Relaxed structures: Cr(110) on VC(001) (rock salt structure)

The metal film is strained to fit the substrate, and the learned potential PET-MAD placed it. DFT then relaxed the substrate's upper half and the film's two nearest planes, with the rest of the film rigid.

The strained film alone (48 Cr atoms), relaxed in r2SCAN+rVV10:
48
Lattice="-8.7786 0 0 -2.9262 -8.7786 0 0 0 25.192" pbc="T T F"
Cr -9.72 -8.1 14.062
Cr -7.282 -7.368 14.062
Cr -4.843 -6.637 14.062
Cr -2.405 -5.905 14.062
Cr -8.745 -5.174 14.062
Cr -6.306 -4.442 14.062
Cr -3.868 -3.711 14.062
Cr -1.43 -2.979 14.062
Cr -7.77 -2.248 14.062
Cr -5.331 -1.516 14.062
Cr -2.893 -0.784 14.062
Cr -0.454 -0.053 14.062
Cr -5.331 -8.1 16.137
Cr -2.893 -7.368 16.137
Cr -9.233 -6.637 16.137
Cr -6.794 -5.905 16.137
Cr -4.356 -5.174 16.137
Cr -1.917 -4.442 16.137
Cr -8.257 -3.711 16.137
Cr -5.819 -2.979 16.137
Cr -3.38 -2.247 16.137
Cr -0.942 -1.516 16.137
Cr -7.282 -0.784 16.137
Cr -4.843 -0.053 16.137
Cr -9.72 -8.1 18.218
Cr -7.282 -7.368 18.218
Cr -4.843 -6.637 18.218
Cr -2.405 -5.905 18.218
Cr -8.745 -5.174 18.218
Cr -6.306 -4.442 18.218
Cr -3.868 -3.711 18.218
Cr -1.429 -2.979 18.218
Cr -7.77 -2.247 18.218
Cr -5.331 -1.516 18.218
Cr -2.892 -0.784 18.218
Cr -0.454 -0.053 18.218
Cr -5.331 -8.1 20.301
Cr -2.893 -7.368 20.301
Cr -9.233 -6.637 20.301
Cr -6.794 -5.905 20.301
Cr -4.356 -5.174 20.301
Cr -1.917 -4.442 20.301
Cr -8.257 -3.711 20.301
Cr -5.819 -2.979 20.301
Cr -3.38 -2.248 20.301
Cr -0.942 -1.516 20.301
Cr -7.282 -0.784 20.301
Cr -4.843 -0.053 20.301

The substrate's slab alone (36 C and 36 V atoms), relaxed in r2SCAN+rVV10:
72
Lattice="-8.7786 0 0 -2.9262 -8.7786 0 0 0 25.192" pbc="T T F"
C -10.242 -7.316 5.5
C -7.316 -7.316 5.5
C -4.39 -7.316 5.5
C -7.316 -4.39 5.5
C -4.39 -4.39 5.5
C -1.464 -4.39 5.5
C -7.316 -1.464 5.5
C -4.39 -1.464 5.5
C -1.464 -1.464 5.5
V -8.779 -5.853 5.676
V -5.853 -5.853 5.676
V -2.927 -5.853 5.676
V -8.779 -2.926 5.676
V -5.853 -2.926 5.676
V -2.927 -2.926 5.676
V -5.853 0 5.676
V -2.927 0 5.676
V 0 0 5.676
V -10.242 -7.315 7.617
V -7.315 -7.315 7.617
V -4.389 -7.315 7.617
C -8.779 -5.852 7.616
C -5.852 -5.852 7.616
C -2.926 -5.852 7.616
V -7.316 -4.389 7.617
V -4.389 -4.389 7.617
V -1.463 -4.389 7.617
C -8.779 -2.926 7.616
C -5.852 -2.926 7.616
C -2.926 -2.926 7.616
V -7.315 -1.463 7.617
V -4.389 -1.463 7.617
V -1.463 -1.463 7.617
C -5.852 0 7.616
C -2.926 0 7.616
C 0 0 7.616
V -8.779 -5.852 9.624
V -5.852 -5.853 9.624
V -2.926 -5.852 9.624
V -8.779 -2.926 9.624
V -5.852 -2.926 9.625
V -2.926 -2.926 9.624
V -5.853 0 9.624
V -2.926 0 9.625
V 0.001 0 9.624
C -10.242 -7.315 9.706
C -7.315 -7.315 9.706
C -4.389 -7.315 9.706
C -7.316 -4.389 9.706
C -4.389 -4.389 9.706
C -1.463 -4.389 9.706
C -7.315 -1.463 9.706
C -4.389 -1.463 9.706
C -1.463 -1.463 9.706
V -10.242 -7.315 11.616
V -7.315 -7.317 11.616
V -4.389 -7.315 11.616
V -7.316 -4.391 11.615
V -4.393 -4.388 11.617
V -1.462 -4.389 11.617
V -7.314 -1.462 11.616
V -4.388 -1.462 11.615
V -1.462 -1.464 11.617
C -5.854 -8.776 11.783
C -8.779 -5.853 11.787
C -5.853 -5.853 11.785
C -2.926 -5.851 11.787
C -8.777 -2.927 11.787
C -5.847 -2.929 11.784
C -2.921 -2.922 11.789
C -5.853 -0.001 11.785
C 0 0.001 11.787
